Relaxed structures from a DFT study of CH3C(CH)OH adsorbed on Mo(110)

They can include metastable forms and reference structures, such as a clean host or a free molecule. Learned potentials proposed many of the starting structures, and made any amorphous part.

A slab (C3H5Mo64O), relaxed in rev-vdW-DF2 with the first 32 atoms held:
73
Lattice="10.9074 0 0 -3.6358 10.2836 0 0 0 25" pbc="T T F"
Mo 0 0 6
Mo 2.727 0 6
Mo 5.454 0 6
Mo 8.181 0 6
Mo -0.909 2.571 6
Mo 1.818 2.571 6
Mo 4.545 2.571 6
Mo 7.272 2.571 6
Mo -1.818 5.142 6
Mo 0.909 5.142 6
Mo 3.636 5.142 6
Mo 6.363 5.142 6
Mo -2.727 7.713 6
Mo 0 7.713 6
Mo 2.727 7.713 6
Mo 5.454 7.713 6
Mo 0.909 1.285 8.226
Mo 3.636 1.285 8.226
Mo 6.363 1.285 8.226
Mo 9.089 1.285 8.226
Mo 0 3.856 8.226
Mo 2.727 3.856 8.226
Mo 5.454 3.856 8.226
Mo 8.181 3.856 8.226
Mo -0.909 6.427 8.226
Mo 1.818 6.427 8.226
Mo 4.545 6.427 8.226
Mo 7.272 6.427 8.226
Mo -1.818 8.998 8.226
Mo 0.909 8.998 8.226
Mo 3.636 8.998 8.226
Mo 6.363 8.998 8.226
Mo 1.837 2.595 10.423
Mo 5.443 7.679 10.426
Mo 2.716 0.01 10.478
Mo 5.452 0.001 10.455
Mo -0.898 2.557 10.474
Mo 4.547 2.567 10.464
Mo 7.271 2.57 10.456
Mo 0.906 5.14 10.463
Mo 3.635 5.137 10.464
Mo 6.361 5.14 10.461
Mo 9.088 5.142 10.459
Mo -0.013 7.72 10.459
Mo 2.727 7.713 10.464
Mo 8.171 7.719 10.479
Mo -3.629 10.271 10.47
Mo 4.553 10.27 10.475
Mo 3.665 1.298 12.601
Mo 6.357 1.279 12.608
Mo 9.031 1.33 12.645
Mo 0.008 3.848 12.59
Mo 2.717 3.847 12.593
Mo 5.457 3.863 12.595
Mo 8.184 3.855 12.609
Mo -0.926 6.434 12.602
Mo 1.826 6.419 12.592
Mo 4.558 6.435 12.599
Mo 7.258 6.427 12.607
Mo 0.904 9.007 12.596
Mo 3.633 8.998 12.595
Mo 6.338 8.991 12.641
Mo 0.91 1.266 12.657
Mo -1.727 8.937 12.72
C 10.372 0.273 14.103
C 0.781 0.391 14.709
H 9.577 0.87 14.662
O -2.153 9.379 14.833
H -2.795 8.706 15.157
H 0.573 2.212 15.831
C 1.044 1.225 15.935
H 2.123 1.372 16.085
H 0.633 0.733 16.837

A slab (C3H5Mo64O), relaxed in rev-vdW-DF2 with the first 32 atoms held:
73
Lattice="10.9074 0 0 -3.6358 10.2836 0 0 0 25" pbc="T T F"
Mo 0 0 6
Mo 2.727 0 6
Mo 5.454 0 6
Mo 8.181 0 6
Mo -0.909 2.571 6
Mo 1.818 2.571 6
Mo 4.545 2.571 6
Mo 7.272 2.571 6
Mo -1.818 5.142 6
Mo 0.909 5.142 6
Mo 3.636 5.142 6
Mo 6.363 5.142 6
Mo -2.727 7.713 6
Mo 0 7.713 6
Mo 2.727 7.713 6
Mo 5.454 7.713 6
Mo 0.909 1.285 8.226
Mo 3.636 1.285 8.226
Mo 6.363 1.285 8.226
Mo 9.089 1.285 8.226
Mo 0 3.856 8.226
Mo 2.727 3.856 8.226
Mo 5.454 3.856 8.226
Mo 8.181 3.856 8.226
Mo -0.909 6.427 8.226
Mo 1.818 6.427 8.226
Mo 4.545 6.427 8.226
Mo 7.272 6.427 8.226
Mo -1.818 8.998 8.226
Mo 0.909 8.998 8.226
Mo 3.636 8.998 8.226
Mo 6.363 8.998 8.226
Mo 0.913 5.155 10.448
Mo -0.003 7.719 10.448
Mo 4.526 10.279 10.444
Mo 7.251 10.263 10.424
Mo 2.723 0.003 10.464
Mo 5.447 0.005 10.458
Mo -0.9 2.557 10.481
Mo 1.809 2.587 10.506
Mo 4.542 2.574 10.46
Mo 7.271 2.572 10.467
Mo -1.81 5.138 10.47
Mo 3.647 5.14 10.461
Mo 6.37 5.139 10.461
Mo -2.725 7.711 10.451
Mo 2.732 7.721 10.465
Mo 5.451 7.704 10.465
Mo 3.696 1.256 12.625
Mo 6.372 1.298 12.602
Mo 9.093 1.292 12.623
Mo 2.773 3.804 12.639
Mo 5.423 3.866 12.614
Mo 8.143 3.91 12.608
Mo -0.9 6.434 12.62
Mo 4.549 6.433 12.603
Mo 7.279 6.434 12.609
Mo 1.819 6.459 12.557
Mo -1.818 9.01 12.604
Mo 0.909 9.007 12.608
Mo 3.644 9.021 12.591
Mo 6.37 8.986 12.575
Mo 0.988 1.223 12.695
Mo -0.055 3.956 12.697
C -0.483 2.235 14.071
O 1.441 3.638 14.476
H 9.596 1.825 14.72
C 0.846 2.234 14.652
H 1.207 4.269 15.197
C 1.181 1.701 16.01
H 0.781 0.683 16.11
H 2.27 1.656 16.158
H 0.738 2.325 16.811

A slab (C3H5Mo64O), relaxed in rev-vdW-DF2 with the first 32 atoms held:
73
Lattice="10.9074 0 0 -3.6358 10.2836 0 0 0 25" pbc="T T F"
Mo 0 0 6
Mo 2.727 0 6
Mo 5.454 0 6
Mo 8.181 0 6
Mo -0.909 2.571 6
Mo 1.818 2.571 6
Mo 4.545 2.571 6
Mo 7.272 2.571 6
Mo -1.818 5.142 6
Mo 0.909 5.142 6
Mo 3.636 5.142 6
Mo 6.363 5.142 6
Mo -2.727 7.713 6
Mo 0 7.713 6
Mo 2.727 7.713 6
Mo 5.454 7.713 6
Mo 0.909 1.285 8.226
Mo 3.636 1.285 8.226
Mo 6.363 1.285 8.226
Mo 9.089 1.285 8.226
Mo 0 3.856 8.226
Mo 2.727 3.856 8.226
Mo 5.454 3.856 8.226
Mo 8.181 3.856 8.226
Mo -0.909 6.427 8.226
Mo 1.818 6.427 8.226
Mo 4.545 6.427 8.226
Mo 7.272 6.427 8.226
Mo -1.818 8.998 8.226
Mo 0.909 8.998 8.226
Mo 3.636 8.998 8.226
Mo 6.363 8.998 8.226
Mo 5.441 0.007 10.437
Mo 0.004 0.018 10.458
Mo 2.726 0.003 10.452
Mo -0.906 2.579 10.452
Mo 1.821 2.574 10.471
Mo 4.546 2.576 10.458
Mo 7.29 2.56 10.473
Mo -1.816 5.137 10.451
Mo 0.91 5.141 10.471
Mo 3.639 5.13 10.458
Mo 6.356 5.138 10.472
Mo -2.723 7.716 10.453
Mo -0.003 7.711 10.453
Mo 2.723 7.704 10.466
Mo 5.441 7.698 10.465
Mo 4.569 10.28 10.49
Mo 0.917 1.292 12.581
Mo 3.645 1.289 12.598
Mo 6.318 1.278 12.588
Mo -0.007 3.848 12.597
Mo 8.197 3.806 12.611
Mo 2.745 3.87 12.61
Mo 5.444 3.901 12.607
Mo -0.916 6.422 12.608
Mo 1.808 6.405 12.583
Mo 7.353 6.376 12.585
Mo 6.439 8.928 12.645
Mo -1.806 8.995 12.605
Mo 0.877 9.002 12.603
Mo 3.518 9.031 12.607
Mo 9.047 1.245 12.719
Mo 4.596 6.5 12.686
C 4.853 8.325 14.137
H 4.842 7.324 14.681
C 5.755 9.276 14.738
O 8.926 0.391 14.833
H 7.961 0.378 15.032
H 7.071 7.964 15.819
C 6.629 8.965 15.923
H 7.446 9.696 16.012
H 6.04 8.995 16.858

A slab (C3H5Mo64O), relaxed in rev-vdW-DF2 with the first 32 atoms held:
73
Lattice="10.9074 0 0 -3.6358 10.2836 0 0 0 25" pbc="T T F"
Mo 0 0 6
Mo 2.727 0 6
Mo 5.454 0 6
Mo 8.181 0 6
Mo -0.909 2.571 6
Mo 1.818 2.571 6
Mo 4.545 2.571 6
Mo 7.272 2.571 6
Mo -1.818 5.142 6
Mo 0.909 5.142 6
Mo 3.636 5.142 6
Mo 6.363 5.142 6
Mo -2.727 7.713 6
Mo 0 7.713 6
Mo 2.727 7.713 6
Mo 5.454 7.713 6
Mo 0.909 1.285 8.226
Mo 3.636 1.285 8.226
Mo 6.363 1.285 8.226
Mo 9.089 1.285 8.226
Mo 0 3.856 8.226
Mo 2.727 3.856 8.226
Mo 5.454 3.856 8.226
Mo 8.181 3.856 8.226
Mo -0.909 6.427 8.226
Mo 1.818 6.427 8.226
Mo 4.545 6.427 8.226
Mo 7.272 6.427 8.226
Mo -1.818 8.998 8.226
Mo 0.909 8.998 8.226
Mo 3.636 8.998 8.226
Mo 6.363 8.998 8.226
Mo 9.076 5.149 10.437
Mo 8.181 -0.001 10.471
Mo 1.805 2.556 10.465
Mo 4.548 2.574 10.453
Mo 7.268 2.569 10.453
Mo 9.995 2.562 10.466
Mo 0.933 5.139 10.49
Mo 6.362 5.145 10.452
Mo 3.64 5.159 10.458
Mo -2.726 7.718 10.458
Mo 0.019 7.702 10.473
Mo 2.729 7.721 10.452
Mo 5.456 7.716 10.471
Mo -0.916 10.28 10.472
Mo 1.819 10.279 10.451
Mo 7.274 10.272 10.458
Mo 3.717 1.234 12.585
Mo 6.355 1.28 12.608
Mo 9.079 1.263 12.583
Mo 2.803 3.786 12.645
Mo -0.119 3.888 12.606
Mo 5.465 3.854 12.606
Mo 8.148 3.861 12.603
Mo -0.954 6.42 12.588
Mo 4.553 6.433 12.581
Mo 7.28 6.431 12.598
Mo 0.925 8.947 12.611
Mo -1.828 9.043 12.607
Mo 3.629 8.989 12.597
Mo 6.38 9.012 12.61
Mo 0.96 1.358 12.686
Mo 1.774 6.387 12.718
C 1.216 3.18 14.136
H 1.205 2.179 14.68
C 2.116 4.132 14.739
O 1.649 5.531 14.833
H 0.681 5.516 15.025
H 3.429 2.822 15.825
C 2.988 3.823 15.926
H 3.805 4.552 16.015
H 2.396 3.855 16.86

A slab (C3H5Mo64O), relaxed in rev-vdW-DF2 with the first 32 atoms held:
73
Lattice="10.9074 0 0 -3.6358 10.2836 0 0 0 25" pbc="T T F"
Mo 0 0 6
Mo 2.727 0 6
Mo 5.454 0 6
Mo 8.181 0 6
Mo -0.909 2.571 6
Mo 1.818 2.571 6
Mo 4.545 2.571 6
Mo 7.272 2.571 6
Mo -1.818 5.142 6
Mo 0.909 5.142 6
Mo 3.636 5.142 6
Mo 6.363 5.142 6
Mo -2.727 7.713 6
Mo 0 7.713 6
Mo 2.727 7.713 6
Mo 5.454 7.713 6
Mo 0.909 1.285 8.226
Mo 3.636 1.285 8.226
Mo 6.363 1.285 8.226
Mo 9.089 1.285 8.226
Mo 0 3.856 8.226
Mo 2.727 3.856 8.226
Mo 5.454 3.856 8.226
Mo 8.181 3.856 8.226
Mo -0.909 6.427 8.226
Mo 1.818 6.427 8.226
Mo 4.545 6.427 8.226
Mo 7.272 6.427 8.226
Mo -1.818 8.998 8.226
Mo 0.909 8.998 8.226
Mo 3.636 8.998 8.226
Mo 6.363 8.998 8.226
Mo 4.572 2.586 10.429
Mo 8.176 7.692 10.438
Mo 2.729 0.009 10.467
Mo 5.448 0.01 10.476
Mo 8.182 0.003 10.459
Mo -0.906 2.573 10.461
Mo 1.833 2.564 10.476
Mo 7.273 2.574 10.462
Mo -1.817 5.141 10.461
Mo 0.907 5.141 10.457
Mo 3.637 5.144 10.461
Mo 6.366 5.147 10.464
Mo -0.005 7.713 10.464
Mo 2.724 7.716 10.459
Mo 5.454 7.715 10.465
Mo -3.629 10.282 10.475
Mo 6.342 1.281 12.604
Mo 9.098 1.278 12.61
Mo 5.443 3.829 12.608
Mo -0.005 3.873 12.604
Mo 2.732 3.857 12.579
Mo 8.174 3.856 12.593
Mo -0.904 6.439 12.605
Mo 1.812 6.43 12.606
Mo 4.548 6.415 12.594
Mo 7.276 6.432 12.599
Mo -1.791 9.009 12.609
Mo 0.982 8.952 12.611
Mo 3.64 8.998 12.611
Mo 6.348 9.001 12.59
Mo 0.848 1.312 12.656
Mo 3.627 1.265 12.677
C 2.265 0.406 14.194
H -1.422 9.55 14.458
H 2.661 2.639 14.998
C 1.745 1.019 15.347
O 2.062 2.265 15.708
H -3.06 9.629 16.019
C 0.913 0.326 16.375
H 0.038 0.942 16.628
H 1.503 0.2 17.298
